Relaxed surfaces of La7Nb16N32 (Pm)

Miller indices refer to the conventional cell with roughly a = 7.0 Å, b = 10.5 Å, c = 9.5 Å, beta = 99.6°. A slab's termination, or an adsorbate's site, needn't be the most stable one. Unless it was free, the lattice is the bulk crystal's, which may come from another functional.

A (001) slab with S added as an adsorbate (7 La, 32 N, 16 Nb and 1 S atoms), relaxed in r2SCAN with the first 27 atoms held:
56
Lattice="7.0799 0 0 0 10.5636 0 0 0 24.1897" pbc="T T F"
N 3.697 0 6.519
La 1.152 0 6.726
N 6.301 1.773 6.71
N 6.301 8.791 6.71
Nb 4.266 1.762 7.236
Nb 4.266 8.802 7.236
N 2.213 2.496 7.406
N 2.213 8.068 7.406
N 0.546 5.282 7.637
Nb 6.951 3.307 7.688
Nb 6.951 7.257 7.688
La 3.087 5.282 7.841
N 4.997 3.785 7.858
N 4.997 6.779 7.858
N 1.74 0 9.048
N 4.187 1.567 9.097
N 4.187 8.996 9.097
Nb 2.021 1.972 9.4
Nb 2.021 8.592 9.4
N 0.017 2.737 9.665
N 0.017 7.827 9.665
Nb 4.989 3.326 9.901
Nb 4.989 7.238 9.901
N 2.902 3.742 10.132
N 2.902 6.821 10.132
N 5.424 5.282 10.298
La 0.883 5.282 10.434
La 4.065 0.02 11.07
N 6.501 10.531 11.245
N 2.003 1.461 11.595
N 2.048 9.056 11.586
Nb 0.088 1.825 11.74
Nb 7.047 8.791 11.665
N 4.906 2.546 11.969
N 4.918 7.983 11.999
Nb 2.892 7.315 12.229
Nb 2.691 3.419 12.335
N 0.737 3.782 12.447
N 0.759 6.739 12.453
N 3.306 5.307 12.749
La 5.731 5.251 12.809
N 6.979 1.533 13.697
N 7.019 9.071 13.813
N 4.325 0.035 13.921
Nb 4.901 1.931 13.853
Nb 5.118 8.584 13.923
La 1.844 0.097 14.139
N 3.004 2.75 14.127
Nb 0.766 7.124 14.318
N 2.617 7.788 14.3
Nb 0.456 3.31 14.746
N 5.558 6.913 14.716
N 5.63 3.614 14.829
N 1.058 5.247 14.978
La 3.424 5.144 15.208
S 1.254 2.078 16.531

A (001) slab with S added as an adsorbate (7 La, 32 N, 16 Nb and 1 S atoms), relaxed in r2SCAN with the first 28 atoms held:
56
Lattice="7.0799 0 0 0 10.5636 0 0 0 24.1897" pbc="T T F"
N 1.048 5.282 6.535
La 3.468 5.282 6.507
N 5.564 3.643 6.95
N 5.564 6.921 6.95
Nb 0.635 3.431 7.268
Nb 0.635 7.132 7.268
N 2.593 2.804 7.393
N 2.593 7.76 7.393
N 4.33 0 7.734
N 7.01 1.532 7.812
Nb 5.096 1.932 7.806
Nb 5.096 8.632 7.806
N 7.01 9.031 7.812
La 1.847 0 8.021
N 3.266 5.282 8.922
La 5.652 5.282 8.942
N 0.762 3.749 9.211
N 0.762 6.815 9.211
Nb 2.701 3.34 9.349
Nb 2.701 7.223 9.349
N 4.933 2.614 9.685
N 4.933 7.95 9.685
Nb 7.057 1.911 10.084
Nb 7.057 8.653 10.084
N 2.054 1.514 10.2
N 2.054 9.05 10.2
N 6.639 0 10.308
La 4.184 0 10.727
N 5.463 5.243 11.278
La 0.925 5.273 11.414
N 2.859 3.787 11.58
N 2.862 6.746 11.57
Nb 4.811 3.471 11.726
Nb 4.709 7.144 11.864
N 0.003 7.79 11.992
N 0.031 2.801 12.101
Nb 2.032 1.989 12.441
Nb 2.103 8.746 12.4
N 4.147 1.495 12.536
N 4.08 9.013 12.559
N 1.598 0.05 12.735
N 4.959 6.781 13.737
N 4.903 3.826 13.817
Nb 6.754 3.381 14.006
N 0.541 5.336 14.048
Nb 7.033 7.27 13.952
N 1.787 8.068 14.175
N 2.294 2.432 14.334
Nb 4.269 1.647 14.428
La 3.067 5.4 14.452
Nb 4.409 8.702 14.733
N 6.284 1.787 14.962
N 6.275 8.83 14.995
La 1.105 10.547 15.068
N 3.674 10.512 15.13
S 3.623 7.296 16.49

A (001) slab (7 La, 32 N and 16 Nb atoms), relaxed in r2SCAN with the first 27 atoms held:
55
Lattice="7.0799 0 0 0 10.5636 0 0 0 24.1897" pbc="T T F"
N 3.697 0 6.519
La 1.152 0 6.726
N 6.301 1.773 6.71
N 6.301 8.791 6.71
Nb 4.266 1.762 7.236
Nb 4.266 8.802 7.236
N 2.213 2.496 7.406
N 2.213 8.068 7.406
N 0.546 5.282 7.637
Nb 6.951 3.307 7.688
Nb 6.951 7.257 7.688
La 3.087 5.282 7.841
N 4.997 3.785 7.858
N 4.997 6.779 7.858
N 1.74 0 9.048
N 4.187 1.567 9.097
N 4.187 8.996 9.097
Nb 2.021 1.972 9.4
Nb 2.021 8.592 9.4
N 0.017 2.737 9.665
N 0.017 7.827 9.665
Nb 4.989 3.326 9.901
Nb 4.989 7.238 9.901
N 2.902 3.742 10.132
N 2.902 6.821 10.132
N 5.424 5.282 10.298
La 0.883 5.282 10.434
La 4.089 0.022 11.023
N 6.505 10.541 11.283
N 2.014 1.47 11.629
Nb 7.028 8.758 11.644
N 2.054 9.077 11.614
Nb 0.034 1.835 11.746
N 4.922 2.626 11.971
N 4.902 7.997 11.994
Nb 2.874 3.364 12.242
Nb 2.88 7.324 12.24
N 0.721 3.822 12.439
N 0.74 6.739 12.459
N 3.302 5.276 12.743
La 5.709 5.264 12.787
N 7.022 1.559 13.761
N 7.033 9.061 13.805
La 1.89 10.546 13.835
Nb 4.829 2.074 13.937
Nb 5.123 8.657 13.914
N 4.358 0.012 14.036
N 2.707 2.729 14.347
Nb 0.759 3.37 14.327
Nb 0.715 7.113 14.33
N 2.607 7.773 14.277
N 5.573 3.645 14.746
N 5.587 6.958 14.748
N 1.092 5.265 15.061
La 3.482 5.295 15.169

A (10-1) slab with H added as an adsorbate (1 H, 14 La, 64 N and 32 Nb atoms), relaxed in r2SCAN with the first 55 atoms held:
111
Lattice="10.5636 0 0 0 10.8993 0 0 0 27.3961" pbc="T T F"
N 5.282 4.618 6.338
N 5.282 9.714 6.362
N 1.807 5.439 6.975
N 8.757 5.439 6.975
Nb 3.395 4.476 7.147
Nb 7.168 4.476 7.147
Nb 3.379 9.875 7.112
Nb 7.184 9.875 7.112
N 1.688 10.88 7.064
N 8.875 10.88 7.064
La 5.282 7.175 7.339
La 5.282 1.768 7.45
N 2.822 2.734 7.917
N 7.741 2.734 7.917
La 0 4.109 7.88
N 2.795 8.213 7.899
N 7.769 8.213 7.899
La 0 9.242 8.234
Nb 1.887 1.022 8.688
Nb 8.677 1.022 8.688
N 3.834 5.454 8.726
N 6.729 5.454 8.726
N 3.841 10.889 8.663
N 6.722 10.889 8.663
N 0 6.876 8.839
N 0 1.713 8.91
Nb 1.979 6.481 8.962
Nb 8.585 6.481 8.962
N 5.282 2.939 9.524
N 5.282 8.423 9.535
Nb 3.359 8.961 9.922
Nb 7.205 8.961 9.922
Nb 3.327 3.516 10.035
Nb 7.237 3.516 10.035
N 1.531 4.631 10.023
N 9.033 4.631 10.023
N 1.548 10.203 10.018
N 9.015 10.203 10.018
La 5.282 6.152 10.542
La 5.282 0.712 10.561
N 2.664 1.877 10.872
N 7.9 1.877 10.872
N 2.737 7.256 10.894
N 7.827 7.256 10.894
La 0 2.984 11.24
N 3.749 4.457 11.692
N 6.815 4.457 11.692
N 3.781 9.926 11.699
N 6.782 9.926 11.699
Nb 1.911 5.609 11.92
Nb 8.653 5.609 11.92
Nb 1.778 10.777 11.914
Nb 8.786 10.777 11.914
N 0 0.759 12.241
N 0 6.015 12.165
N 5.281 2.055 12.729
N 5.275 7.6 12.709
Nb 3.322 8.086 12.795
Nb 7.243 8.087 12.803
Nb 3.4 2.639 13.057
Nb 7.191 2.635 13.097
N 1.527 3.712 13.145
N 9.032 3.708 13.148
N 1.575 9.233 13.092
N 8.982 9.222 13.088
La 5.269 5.319 13.723
La 5.307 10.583 13.69
N 2.688 0.925 13.945
N 2.628 6.382 13.927
N 7.931 6.391 13.929
N 7.885 0.932 13.964
La 0.003 7.64 14.048
La 0.005 1.957 14.448
N 3.801 3.611 14.772
N 6.751 3.624 14.761
Nb 1.901 4.724 14.814
Nb 8.666 4.742 14.833
N 6.753 8.943 14.9
N 3.767 8.985 14.901
Nb 2.064 10.115 15.003
Nb 8.671 10.147 15.031
N 10.562 5.319 15.189
N 10.555 10.538 15.214
N 5.26 1.168 15.949
Nb 3.302 1.63 15.942
N 9.031 2.853 16.018
N 5.252 6.55 15.972
Nb 7.301 1.652 16.066
N 1.554 2.862 16.052
Nb 7.198 7.339 16.073
N 1.449 8.233 16.106
N 9.119 8.217 16.097
Nb 3.341 7.255 16.179
La 5.354 4.185 16.945
N 8.107 5.417 16.88
N 2.44 5.456 16.901
N 2.619 0.019 16.983
La 5.273 9.822 17.047
N 7.891 10.894 16.987
La 10.55 6.537 17.419
Nb 8.749 3.737 17.642
Nb 1.796 3.771 17.673
Nb 1.78 9.283 17.713
Nb 8.753 9.267 17.71
N 7.102 2.777 17.847
N 7.089 8.243 17.811
N 3.44 8.236 17.859
N 3.507 2.78 18.007
N 0.049 4.186 18.433
N 10.558 8.901 18.526
H 3.838 2.148 18.731

A (10-1) slab with H added as an adsorbate (1 H, 14 La, 64 N and 32 Nb atoms), relaxed in r2SCAN with the first 55 atoms held:
111
Lattice="10.5636 0 0 0 10.8993 0 0 0 27.3961" pbc="T T F"
N 5.282 4.618 6.338
N 5.282 9.714 6.362
N 1.807 5.439 6.975
N 8.757 5.439 6.975
Nb 3.395 4.476 7.147
Nb 7.168 4.476 7.147
Nb 3.379 9.875 7.112
Nb 7.184 9.875 7.112
N 1.688 10.88 7.064
N 8.875 10.88 7.064
La 5.282 7.175 7.339
La 5.282 1.768 7.45
N 2.822 2.734 7.917
N 7.741 2.734 7.917
La 0 4.109 7.88
N 2.795 8.213 7.899
N 7.769 8.213 7.899
La 0 9.242 8.234
Nb 1.887 1.022 8.688
Nb 8.677 1.022 8.688
N 3.834 5.454 8.726
N 6.729 5.454 8.726
N 3.841 10.889 8.663
N 6.722 10.889 8.663
N 0 6.876 8.839
N 0 1.713 8.91
Nb 1.979 6.481 8.962
Nb 8.585 6.481 8.962
N 5.282 2.939 9.524
N 5.282 8.423 9.535
Nb 3.359 8.961 9.922
Nb 7.205 8.961 9.922
Nb 3.327 3.516 10.035
Nb 7.237 3.516 10.035
N 1.531 4.631 10.023
N 9.033 4.631 10.023
N 1.548 10.203 10.018
N 9.015 10.203 10.018
La 5.282 6.152 10.542
La 5.282 0.712 10.561
N 2.664 1.877 10.872
N 7.9 1.877 10.872
N 2.737 7.256 10.894
N 7.827 7.256 10.894
La 0 2.984 11.24
N 3.749 4.457 11.692
N 6.815 4.457 11.692
N 3.781 9.926 11.699
N 6.782 9.926 11.699
Nb 1.911 5.609 11.92
Nb 8.653 5.609 11.92
Nb 1.778 10.777 11.914
Nb 8.786 10.777 11.914
N 0 0.759 12.241
N 0 6.015 12.165
N 5.282 2.057 12.731
N 5.282 7.598 12.708
Nb 3.323 8.092 12.811
Nb 7.241 8.092 12.811
Nb 3.384 2.631 13.077
Nb 7.179 2.631 13.077
N 1.527 3.708 13.146
N 9.037 3.708 13.146
N 1.571 9.226 13.081
N 8.993 9.226 13.081
La 5.282 5.314 13.72
La 5.282 10.578 13.695
N 2.629 6.385 13.927
N 7.934 6.385 13.927
N 2.68 0.927 13.959
N 7.884 0.927 13.959
La 0 7.641 14.044
La 0 1.948 14.445
N 3.799 3.621 14.759
N 6.765 3.621 14.759
Nb 1.904 4.734 14.816
Nb 8.659 4.734 14.816
N 3.771 8.962 14.89
N 6.793 8.962 14.89
Nb 1.972 10.129 15.013
Nb 8.591 10.129 15.013
N 0 5.314 15.219
N 0 10.52 15.224
N 5.282 1.152 15.93
Nb 3.291 1.636 16.02
Nb 7.273 1.636 16.02
N 1.528 2.852 16.037
N 9.035 2.852 16.037
N 5.282 6.563 15.959
Nb 3.357 7.284 16.133
Nb 7.207 7.284 16.133
N 1.444 8.207 16.099
N 9.119 8.207 16.099
N 2.476 5.441 16.878
N 8.088 5.441 16.878
N 2.653 0.006 16.987
N 7.91 0.006 16.987
La 5.282 4.18 16.954
La 5.282 9.83 17.056
La 0 6.548 17.393
Nb 1.877 3.722 17.639
Nb 8.686 3.722 17.639
Nb 1.796 9.269 17.703
Nb 8.768 9.269 17.703
N 3.456 8.239 17.836
N 7.108 8.239 17.836
N 3.483 2.801 17.858
N 7.08 2.801 17.858
N 0 8.866 18.519
N 0 4.11 18.654
H 0 4.097 19.676

A (10-1) slab with H added as an adsorbate (1 H, 14 La, 64 N and 32 Nb atoms), relaxed in r2SCAN with the first 55 atoms held:
111
Lattice="10.5636 0 0 0 10.8993 0 0 0 27.3961" pbc="T T F"
N 0 8.914 6.422
N 0 4.193 6.465
N 3.495 2.766 7.099
N 7.069 2.766 7.099
N 3.462 8.224 7.096
N 7.102 8.224 7.096
Nb 1.834 3.752 7.233
Nb 8.73 3.752 7.233
Nb 1.804 9.271 7.229
Nb 8.759 9.271 7.229
La 0 6.521 7.474
La 5.282 9.806 7.947
N 2.695 10.891 7.947
N 7.869 10.891 7.947
La 5.282 4.191 7.996
N 2.507 5.448 8.009
N 8.056 5.448 8.009
Nb 3.317 1.68 8.845
Nb 7.246 1.68 8.845
Nb 3.334 7.223 8.756
Nb 7.23 7.223 8.756
N 1.472 8.203 8.83
N 9.092 8.203 8.83
N 1.525 2.875 8.853
N 9.038 2.875 8.853
N 5.282 1.141 9.027
N 5.282 6.592 8.998
N 0 5.318 9.683
N 0 10.499 9.667
Nb 1.98 10.135 9.918
Nb 8.583 10.135 9.918
Nb 1.898 4.69 10.075
Nb 8.666 4.69 10.075
N 3.78 3.551 10.185
N 6.784 3.551 10.185
N 3.742 8.998 10.158
N 6.821 8.998 10.158
La 0 1.919 10.375
La 0 7.629 10.835
N 2.614 6.351 10.946
N 7.95 6.351 10.946
N 2.656 0.938 10.958
N 7.908 0.938 10.958
La 5.282 5.27 11.288
La 5.282 10.637 11.307
N 1.514 3.708 11.714
N 9.05 3.708 11.714
N 1.567 9.232 11.791
N 8.996 9.232 11.791
Nb 3.342 2.603 11.908
Nb 7.222 2.603 11.908
Nb 3.326 8.131 12.07
Nb 7.238 8.131 12.07
N 5.282 2.083 12.217
N 5.282 7.567 12.241
N 0.01 0.746 12.726
N 0.008 5.978 12.815
Nb 8.57 5.546 13.038
Nb 1.851 5.615 13.041
Nb 1.775 10.78 13.022
Nb 8.788 10.797 13.056
N 3.768 4.438 13.197
N 6.845 4.454 13.168
N 3.769 9.912 13.206
N 6.789 9.913 13.2
La 10.551 2.975 13.701
N 7.965 1.787 14.029
N 2.695 7.25 14.033
N 7.839 7.232 14.012
N 2.634 1.848 14.051
La 5.282 0.7 14.321
La 5.307 6.131 14.324
Nb 3.323 3.503 14.839
N 1.535 4.61 14.909
N 9.024 4.627 14.923
N 9.026 10.084 14.861
N 1.541 10.178 14.897
Nb 7.222 3.505 15.046
Nb 3.339 8.952 14.994
Nb 7.234 8.963 14.978
N 5.289 2.936 15.389
N 5.276 8.401 15.372
Nb 8.57 6.504 15.888
N 10.53 1.696 15.982
Nb 1.961 6.498 15.974
Nb 8.569 1.137 16.05
Nb 1.873 0.999 16.218
N 3.829 5.455 16.184
N 6.745 5.504 16.223
N 10.554 6.861 16.151
N 3.822 10.883 16.225
N 6.731 10.89 16.18
La 10.464 9.305 16.724
N 2.78 2.735 16.966
La 0.045 4.048 17.025
N 2.822 8.183 17.029
N 7.791 8.193 17.001
N 7.727 2.694 17.087
La 5.284 1.697 17.511
La 5.313 7.234 17.485
Nb 3.395 4.434 17.73
Nb 7.121 4.423 17.813
Nb 3.376 9.878 17.798
Nb 7.223 9.906 17.772
N 1.691 0.001 17.855
N 8.843 10.822 17.871
N 1.803 5.364 17.988
N 8.775 5.411 18.153
N 5.248 9.852 18.54
N 5.319 4.31 18.56
H 9.217 6.106 18.747

A (10-1) slab (14 La, 64 N and 32 Nb atoms), relaxed in r2SCAN with the first 55 atoms held:
110
Lattice="10.5636 0 0 0 10.8993 0 0 0 27.3961" pbc="T T F"
N 0 8.914 6.422
N 0 4.193 6.465
N 3.495 2.766 7.099
N 7.069 2.766 7.099
N 3.462 8.224 7.096
N 7.102 8.224 7.096
Nb 1.834 3.752 7.233
Nb 8.73 3.752 7.233
Nb 1.804 9.271 7.229
Nb 8.759 9.271 7.229
La 0 6.521 7.474
La 5.282 9.806 7.947
N 2.695 10.891 7.947
N 7.869 10.891 7.947
La 5.282 4.191 7.996
N 2.507 5.448 8.009
N 8.056 5.448 8.009
Nb 3.317 1.68 8.845
Nb 7.246 1.68 8.845
Nb 3.334 7.223 8.756
Nb 7.23 7.223 8.756
N 1.472 8.203 8.83
N 9.092 8.203 8.83
N 1.525 2.875 8.853
N 9.038 2.875 8.853
N 5.282 1.141 9.027
N 5.282 6.592 8.998
N 0 5.318 9.683
N 0 10.499 9.667
Nb 1.98 10.135 9.918
Nb 8.583 10.135 9.918
Nb 1.898 4.69 10.075
Nb 8.666 4.69 10.075
N 3.78 3.551 10.185
N 6.784 3.551 10.185
N 3.742 8.998 10.158
N 6.821 8.998 10.158
La 0 1.919 10.375
La 0 7.629 10.835
N 2.614 6.351 10.946
N 7.95 6.351 10.946
N 2.656 0.938 10.958
N 7.908 0.938 10.958
La 5.282 5.27 11.288
La 5.282 10.637 11.307
N 1.514 3.708 11.714
N 9.05 3.708 11.714
N 1.567 9.232 11.791
N 8.996 9.232 11.791
Nb 3.342 2.603 11.908
Nb 7.222 2.603 11.908
Nb 3.326 8.131 12.07
Nb 7.238 8.131 12.07
N 5.282 2.083 12.217
N 5.282 7.567 12.241
N 0.006 0.742 12.734
N 0.004 5.978 12.815
Nb 1.845 5.614 13.043
Nb 8.559 5.564 13.051
Nb 1.765 10.772 13.051
Nb 8.79 10.795 13.077
N 3.759 4.434 13.197
N 6.849 4.461 13.16
N 3.766 9.912 13.206
N 6.782 9.917 13.196
La 10.543 2.975 13.712
N 7.969 1.77 14.027
N 2.695 7.242 14.039
N 7.823 7.222 14.042
N 2.625 1.842 14.052
La 5.274 0.695 14.314
La 5.297 6.131 14.32
Nb 3.313 3.5 14.841
N 1.527 4.6 14.912
N 9.017 4.614 14.924
N 9.015 10.048 14.863
N 1.537 10.159 14.901
Nb 7.218 3.497 15.038
Nb 3.345 8.938 14.985
Nb 7.215 8.95 14.955
N 5.283 2.916 15.386
N 5.264 8.387 15.371
N 10.525 1.677 15.998
Nb 1.941 6.478 15.998
Nb 8.561 6.452 16.003
Nb 8.56 1.129 16.06
N 10.555 6.872 16.108
N 3.825 5.434 16.168
N 6.691 5.463 16.171
N 3.814 10.878 16.224
N 6.711 10.886 16.174
Nb 1.871 1.007 16.252
La 10.455 9.289 16.747
N 2.807 2.71 16.98
N 2.811 8.17 17.02
N 7.776 8.172 16.995
N 7.726 2.671 17.079
La 10.541 4.064 17.064
La 5.274 1.684 17.487
La 5.293 7.142 17.536
Nb 3.39 4.453 17.737
Nb 7.123 4.44 17.779
Nb 3.379 9.864 17.793
Nb 7.193 9.886 17.757
N 1.792 5.407 17.936
N 8.717 5.418 17.925
N 8.812 10.799 17.868
N 1.695 10.886 17.872
N 5.235 9.885 18.549
N 5.246 4.612 18.576
